Relaxed structures: C2/c Lu2SiO5(20-1) on Pnma SnSe(100)

2 cells of Lu2SiO5(20-1) on 6 of SnSe(100), with [112] along [001]; the film is strained by +0.4% and −1.1% in the plane and +0.3% along its normal. The learned potential PET-MAD placed the film on the substrate, for up to three pairs of terminations. DFT then relaxed up to 6 Å on each side of the interface, with the rest of the substrate held and the rest of the film rigid, and the same atoms of each slab alone.

The interface (48 Lu, 120 O, 48 Se, 24 Si and 48 Sn atoms), relaxed in r2SCAN+rVV10:
288
Lattice="0 9.2161 0 -12.3366 -4.6081 0 0 0 56" pbc="T T F"
Sn -9.268 -0.482 6.637
Sn -5.156 -0.482 6.637
Sn -9.268 4.126 6.637
Sn -5.156 4.126 6.637
Sn -1.044 4.126 6.637
Sn -1.044 8.734 6.637
Se -11.324 -2.338 6.942
Se -7.212 -2.338 6.942
Se -11.324 2.27 6.942
Se -7.212 2.27 6.942
Se -3.1 2.27 6.942
Se -3.1 6.878 6.942
Se -9.27 -0.033 9.339
Se -5.158 -0.032 9.339
Se -1.046 -0.032 9.339
Se -9.27 4.575 9.339
Se -5.158 4.575 9.339
Se -1.046 4.576 9.339
Sn -11.327 -2.798 9.642
Sn -11.327 1.81 9.642
Sn -7.215 1.81 9.642
Sn -3.103 1.81 9.642
Sn -7.215 6.418 9.642
Sn -3.103 6.418 9.642
Sn -9.252 -1.739 12.401
Sn -5.14 -1.739 12.401
Sn -9.252 2.869 12.401
Sn -5.14 2.869 12.401
Sn -1.028 2.869 12.401
Sn -1.028 7.477 12.401
Se -11.309 0.089 12.737
Se -7.196 0.089 12.737
Se -3.084 0.089 12.737
Se -11.309 4.697 12.737
Se -7.196 4.697 12.737
Se -3.084 4.697 12.737
Se -9.252 -2.216 15.126
Se -9.252 2.393 15.126
Se -5.14 2.393 15.126
Se -1.028 2.393 15.126
Se -5.14 7.001 15.126
Se -1.028 7.001 15.126
Sn -11.309 -4.043 15.462
Sn -11.309 0.565 15.462
Sn -7.196 0.565 15.462
Sn -3.084 0.565 15.462
Sn -7.196 5.173 15.462
Sn -3.084 5.173 15.462
Sn -9.252 -0.565 18.144
Sn -5.14 -0.565 18.144
Sn -9.252 4.043 18.144
Sn -5.14 4.043 18.144
Sn -1.028 4.043 18.144
Sn -1.028 8.651 18.144
Se -11.309 -2.393 18.48
Se -7.196 -2.393 18.48
Se -11.309 2.216 18.48
Se -7.196 2.216 18.48
Se -3.084 2.216 18.48
Se -3.084 6.824 18.48
Se -9.252 -0.089 20.869
Se -5.14 -0.089 20.869
Se -1.028 -0.089 20.869
Se -9.252 4.519 20.869
Se -5.14 4.519 20.869
Se -1.028 4.519 20.869
Sn -11.309 -2.869 21.205
Sn -11.309 1.739 21.205
Sn -7.196 1.739 21.205
Sn -3.084 1.739 21.205
Sn -7.196 6.347 21.205
Sn -3.084 6.347 21.205
Sn -5.149 2.974 23.846
Sn -9.185 2.881 23.854
Sn -1.061 2.883 23.865
Sn -1.045 7.476 23.94
Sn -9.198 -1.885 23.956
Sn -5.072 -1.797 24.185
Se -11.235 0.02 24.193
Se -3.043 0.071 24.221
Se -11.297 4.667 24.24
Se -7.185 0.002 24.27
Se -7.215 4.727 24.261
Se -3.085 4.773 24.258
Se -0.954 2.543 26.536
Se -9.205 2.302 26.571
Se -5.145 2.438 26.55
Se -9.3 -2.321 26.711
Sn -11.174 0.331 26.825
Se -0.909 6.867 26.769
Sn -11.422 -4.073 26.913
Sn -7.11 0.618 26.855
Sn -3.012 0.798 27.047
Sn -3.105 5.266 27.019
Se -5.173 7.061 26.951
Sn -7.415 4.912 27.243
O -9.175 4.625 28.848
O -3.075 2.233 28.926
O -8.546 -0.752 29.492
O -2.46 6.165 29.49
Lu -6.408 -0.991 29.664
Lu -0.295 5.979 29.688
O -10.846 2.745 29.848
O -7.216 6.177 29.807
O -1.064 3.935 29.868
Lu -9.324 -2.657 30.012
O -4.576 0.288 29.999
Si -9.431 3.556 30.026
Lu -3.158 4.195 30.063
O -11.547 -2.671 30.21
Si -3.247 1.228 30.161
O -5.398 4.2 30.231
O -8.212 2.573 30.535
O -1.992 0.327 30.696
Si -12.234 -1.305 30.803
O -11.225 -0.009 30.752
Si -6.084 5.565 30.811
O -5.086 6.858 30.794
Lu -5.913 2.156 30.893
Lu -12.065 4.492 30.89
Lu -9.138 0.486 31.03
Lu -3.024 7.419 31.051
O -6.921 0.272 31.33
O -9.759 4.562 31.301
O -0.786 7.205 31.328
O -3.623 2.269 31.38
O -9.307 -1.576 31.953
O -3.136 5.343 31.967
O -0.548 2.977 32.258
O -6.763 5.279 32.254
O -0.073 0.135 32.881
O -6.267 2.448 32.868
Lu -2.024 1.453 33.05
Lu -8.216 3.764 33.044
O -8.842 1.296 33.208
O -2.675 8.206 33.219
Si -9.224 -1.996 33.507
Lu -6.83 0.36 33.485
Si -3.046 4.919 33.519
Lu -0.661 7.277 33.483
O -5.309 -1.203 33.615
O -11.478 1.102 33.611
O -2.947 3.329 33.8
O -9.136 5.627 33.782
O -3.952 0.99 34.098
O -10.119 3.29 34.098
O -7.896 -1.365 34.188
Si -3.926 -0.627 34.231
Si -10.094 1.672 34.227
Lu -0.221 3.909 34.243
O -1.725 5.558 34.203
Lu -6.387 6.21 34.241
O -10.52 -1.598 34.422
O -4.352 5.314 34.422
Lu -11.192 -4.035 34.579
Lu -5.023 2.877 34.579
O -0.809 1.859 34.788
O -6.977 4.163 34.788
O -6.356 1.256 35.394
O -0.187 8.168 35.394
O -3.745 -1.149 35.752
O -9.913 1.155 35.752
O -12.33 -0.614 36.344
O -6.161 6.298 36.344
Lu -10.017 -0.924 36.56
Lu -3.848 5.988 36.56
O -11.134 -3.177 36.713
O -4.966 3.735 36.713
Si -6.839 0.972 36.903
Lu -0.949 2.05 36.895
Lu -7.117 4.354 36.895
Si -0.671 7.884 36.903
O -7.928 -0.224 37.03
O -3.182 1.858 37.022
O -9.351 4.162 37.022
O -1.76 6.688 37.03
O -8.867 -2.521 37.582
O -1.279 0.007 37.587
O -7.447 2.311 37.587
O -2.699 4.392 37.582
Si -9.955 -3.717 37.712
Lu -3.506 -0.185 37.721
Lu -9.674 2.119 37.721
Si -3.787 3.195 37.712
O -5.666 0.431 37.908
O -11.835 2.735 37.908
Lu -6.778 -1.815 38.057
Lu -0.61 5.097 38.057
O -10.626 0.179 38.273
O -4.458 7.091 38.273
O -0.708 3.015 38.864
O -6.876 5.319 38.864
O -4.261 2.908 39.224
O -10.43 5.213 39.224
O -3.642 0.004 39.83
O -9.81 2.308 39.83
Lu -5.592 1.286 40.04
Lu -11.761 3.59 40.04
O -6.263 -1.145 40.196
O -0.094 5.767 40.196
Lu -10.405 0.239 40.384
Si -0.525 2.489 40.375
Si -6.693 4.793 40.375
Lu -4.236 7.151 40.384
O -8.838 -1.351 40.512
O -0.501 0.873 40.51
O -6.67 3.177 40.51
O -2.669 5.561 40.512
O -11.52 -1.526 41.057
O -7.521 0.86 41.062
O -5.351 5.386 41.057
O -1.353 7.772 41.062
Lu -9.957 -3.114 41.188
Si -7.498 -0.756 41.196
Lu -3.789 3.798 41.188
Si -1.33 6.156 41.196
O -1.758 2.88 41.377
O -7.926 5.184 41.377
Lu -2.429 0.443 41.534
Lu -8.598 2.747 41.534
O -4.383 1.729 41.744
O -10.551 4.033 41.744
O -3.762 -1.178 42.349
O -9.93 1.126 42.349
O -7.32 -1.28 42.707
O -1.151 5.633 42.707
O -9.736 -3.049 43.3
O -3.568 3.864 43.3
Lu -1.255 3.554 43.515
Lu -7.423 5.858 43.515
O -2.372 1.301 43.669
O -8.54 3.605 43.669
O -6.769 1.703 43.825
O -0.6 8.615 43.825
Si -4.246 -1.462 43.858
Si -10.414 0.842 43.858
Lu -4.524 1.919 43.85
Lu -10.692 4.223 43.85
O -11.504 -0.353 43.951
O -5.336 6.559 43.951
O -0.008 1.846 44.332
O -6.176 4.15 44.332
O -4.918 -0.131 44.482
O -11.087 2.173 44.482
Lu -7.112 -0.287 44.608
Si -1.145 0.723 44.59
Si -7.313 3.027 44.59
Lu -0.943 6.625 44.608
O -9.252 0.306 44.908
O -3.083 7.218 44.908
Lu -10.402 -1.94 45.078
Lu -4.233 4.972 45.078
O -8.049 -2.24 45.264
O -1.88 4.672 45.264
O -4.121 2.855 45.839
O -10.29 5.159 45.839
O -1.423 0.419 46.141
O -7.591 2.723 46.141
O -11.975 -1.431 46.813
O -7.068 -0.173 46.76
O -5.806 5.481 46.813
O -0.899 6.739 46.76
Lu -8.859 1.105 47.155
Lu -2.691 8.017 47.155
Lu -7.567 -2.287 47.273
O -3.911 0.556 47.278
Si -3.786 2.193 47.279
O -10.079 2.86 47.278
Si -9.954 4.497 47.279
Lu -1.399 4.625 47.273
O -9.543 -1.032 47.75
O -2.367 2.744 47.847
O -8.536 5.048 47.847
O -3.374 5.88 47.75
Lu -0.645 1.33 48.116
Lu -6.814 3.634 48.116
Si -11.134 -0.98 48.197
Si -4.966 5.932 48.197
Lu -5.847 0.438 48.336
O -5.027 2.467 48.279
Lu -12.015 2.742 48.336
O -11.195 4.771 48.279
O -5.454 -1.714 48.395
O -11.623 0.59 48.395
O -7.572 1.672 48.731
O -1.403 8.584 48.731
O -11.797 -1.911 49.299
O -5.628 5.001 49.299

The strained slab of C2/c Lu2SiO5(20-1) alone (48 Lu, 120 O and 24 Si atoms), relaxed in r2SCAN+rVV10:
192
Lattice="0 9.2161 0 -12.3366 -4.6081 0 0 0 33.6" pbc="T T F"
O -3.118 2.343 6.601
O -9.285 4.647 6.601
O -8.498 -0.792 7.186
O -2.33 6.12 7.186
Lu -6.395 -0.997 7.565
O -4.66 0.362 7.556
O -10.831 2.668 7.555
O -0.984 3.872 7.626
Lu -0.227 5.915 7.565
O -7.152 6.176 7.626
Si -3.247 1.224 7.722
Si -9.416 3.528 7.722
Lu -9.254 -2.755 7.761
Lu -3.086 4.158 7.761
O -11.487 -2.721 8.021
O -5.319 4.19 8.021
O -2.018 0.218 8.194
O -8.187 2.521 8.193
Si -12.184 -1.366 8.594
O -11.178 -0.061 8.563
Lu -5.852 2.158 8.644
Lu -12.021 4.462 8.644
Si -6.016 5.546 8.594
O -5.009 6.85 8.563
Lu -9.098 0.462 8.748
Lu -2.93 7.375 8.748
O -6.908 0.258 9.123
O -3.566 2.144 9.084
O -9.734 4.448 9.084
O -0.741 7.17 9.123
O -9.244 -1.593 9.701
O -3.075 5.319 9.701
O -0.533 2.954 10.034
O -6.702 5.258 10.034
O -0.082 0.131 10.622
O -6.251 2.435 10.622
Lu -2.039 1.453 10.794
Lu -8.207 3.757 10.794
O -8.848 1.3 10.946
O -2.68 8.212 10.946
Si -9.209 -1.997 11.261
Lu -6.842 0.365 11.27
Si -3.04 4.915 11.261
Lu -0.673 7.277 11.27
O -5.314 -1.192 11.38
O -11.482 1.112 11.38
O -2.96 3.321 11.526
O -9.129 5.625 11.526
O -3.936 0.99 11.872
O -10.104 3.294 11.871
O -7.894 -1.368 11.971
Si -3.921 -0.628 11.982
Si -10.09 1.676 11.982
Lu -0.209 3.905 12.002
O -1.726 5.544 11.971
Lu -6.377 6.209 12.002
O -10.509 -1.597 12.177
O -4.34 5.315 12.177
Lu -11.18 -4.034 12.334
Lu -5.012 2.878 12.334
O -0.797 1.86 12.543
O -6.966 4.164 12.543
O -6.344 1.257 13.148
O -0.176 8.169 13.148
O -3.734 -1.148 13.507
O -9.902 1.156 13.507
O -12.318 -0.613 14.1
O -6.15 6.299 14.1
Lu -10.005 -0.923 14.315
Lu -3.837 5.989 14.315
O -11.123 -3.176 14.468
O -4.954 3.736 14.468
Lu -0.938 2.051 14.65
Lu -7.106 4.355 14.65
Si -6.828 0.973 14.658
Si -0.66 7.885 14.658
O -7.917 -0.223 14.785
O -3.171 1.859 14.777
O -9.339 4.163 14.777
O -1.748 6.689 14.785
O -8.855 -2.519 15.337
O -1.267 0.008 15.342
O -7.436 2.312 15.342
O -2.687 4.393 15.337
Lu -3.494 -0.184 15.476
Lu -9.663 2.12 15.476
Si -3.775 3.196 15.467
Si -9.944 5.5 15.467
O -5.655 0.432 15.663
O -11.823 2.736 15.663
Lu -6.766 -1.814 15.812
Lu -0.598 5.098 15.812
O -10.615 0.18 16.028
O -4.447 7.092 16.028
O -0.696 3.016 16.619
O -6.864 5.32 16.619
O -4.25 2.909 16.979
O -10.418 5.213 16.979
O -3.63 0.005 17.585
O -9.799 2.309 17.585
Lu -5.581 1.287 17.795
Lu -11.749 3.591 17.795
O -6.251 -1.144 17.951
O -0.083 5.768 17.951
Lu -10.393 0.24 18.139
Si -0.514 2.49 18.13
Si -6.682 4.794 18.13
Lu -4.225 7.152 18.139
O -8.826 -1.35 18.267
O -0.49 0.874 18.265
O -6.658 3.178 18.265
O -2.658 5.562 18.267
O -11.508 -1.525 18.812
O -7.51 0.861 18.817
O -5.34 5.387 18.812
O -1.342 7.773 18.817
Lu -9.946 -3.113 18.943
Lu -3.778 3.799 18.943
Si -7.487 -0.755 18.951
Si -1.319 6.158 18.951
O -1.747 2.881 19.132
O -7.915 5.185 19.132
Lu -2.418 0.444 19.289
Lu -8.586 2.748 19.289
O -4.372 1.73 19.499
O -10.54 4.034 19.499
O -3.751 -1.177 20.104
O -9.919 1.127 20.104
O -7.308 -1.278 20.462
O -1.14 5.634 20.462
O -9.725 -3.047 21.055
O -3.556 3.865 21.055
Lu -1.243 3.555 21.27
Lu -7.412 5.859 21.27
O -2.361 1.302 21.424
O -8.529 3.606 21.424
Si -4.234 -1.461 21.613
Si -10.403 0.843 21.613
O -6.757 1.704 21.58
Lu -4.512 1.92 21.605
Lu -10.681 4.225 21.605
O -0.589 8.616 21.58
O -11.493 -0.352 21.706
O -5.324 6.56 21.706
O -12.333 -2.761 22.087
O -6.165 4.151 22.087
O -4.907 -0.13 22.237
O -11.075 2.174 22.237
Si -1.133 0.724 22.345
Si -7.301 3.028 22.345
Lu -7.1 -0.286 22.363
Lu -0.932 6.626 22.363
O -9.24 0.307 22.663
O -3.072 7.219 22.663
Lu -10.39 -1.939 22.833
Lu -4.222 4.973 22.833
O -8.037 -2.239 23.019
O -1.869 4.673 23.019
O -4.11 2.856 23.594
O -10.278 5.16 23.594
O -1.411 0.42 23.895
O -7.58 2.724 23.895
O -7.056 -0.172 24.515
O -0.888 6.74 24.515
O -11.963 -1.43 24.568
O -5.795 5.482 24.568
Lu -8.848 1.106 24.91
Lu -2.68 8.018 24.91
Lu -7.556 -2.286 25.028
O -3.9 0.557 25.033
Si -3.775 2.194 25.034
O -10.068 2.861 25.033
Si -9.943 4.498 25.034
Lu -1.387 4.626 25.028
O -9.531 -1.031 25.505
O -3.363 5.881 25.505
O -2.356 2.745 25.602
O -8.524 5.049 25.602
Lu -0.634 1.331 25.871
Lu -6.802 3.635 25.871
Si -11.123 -0.979 25.952
O -5.016 2.468 26.034
O -11.184 4.772 26.034
Si -4.955 5.933 25.952
Lu -5.835 0.439 26.091
Lu -12.004 2.743 26.091
O -5.443 -1.713 26.15
O -11.611 0.591 26.15
O -7.56 1.673 26.486
O -1.392 8.585 26.486
O -11.786 -1.91 27.054
O -5.617 5.002 27.054
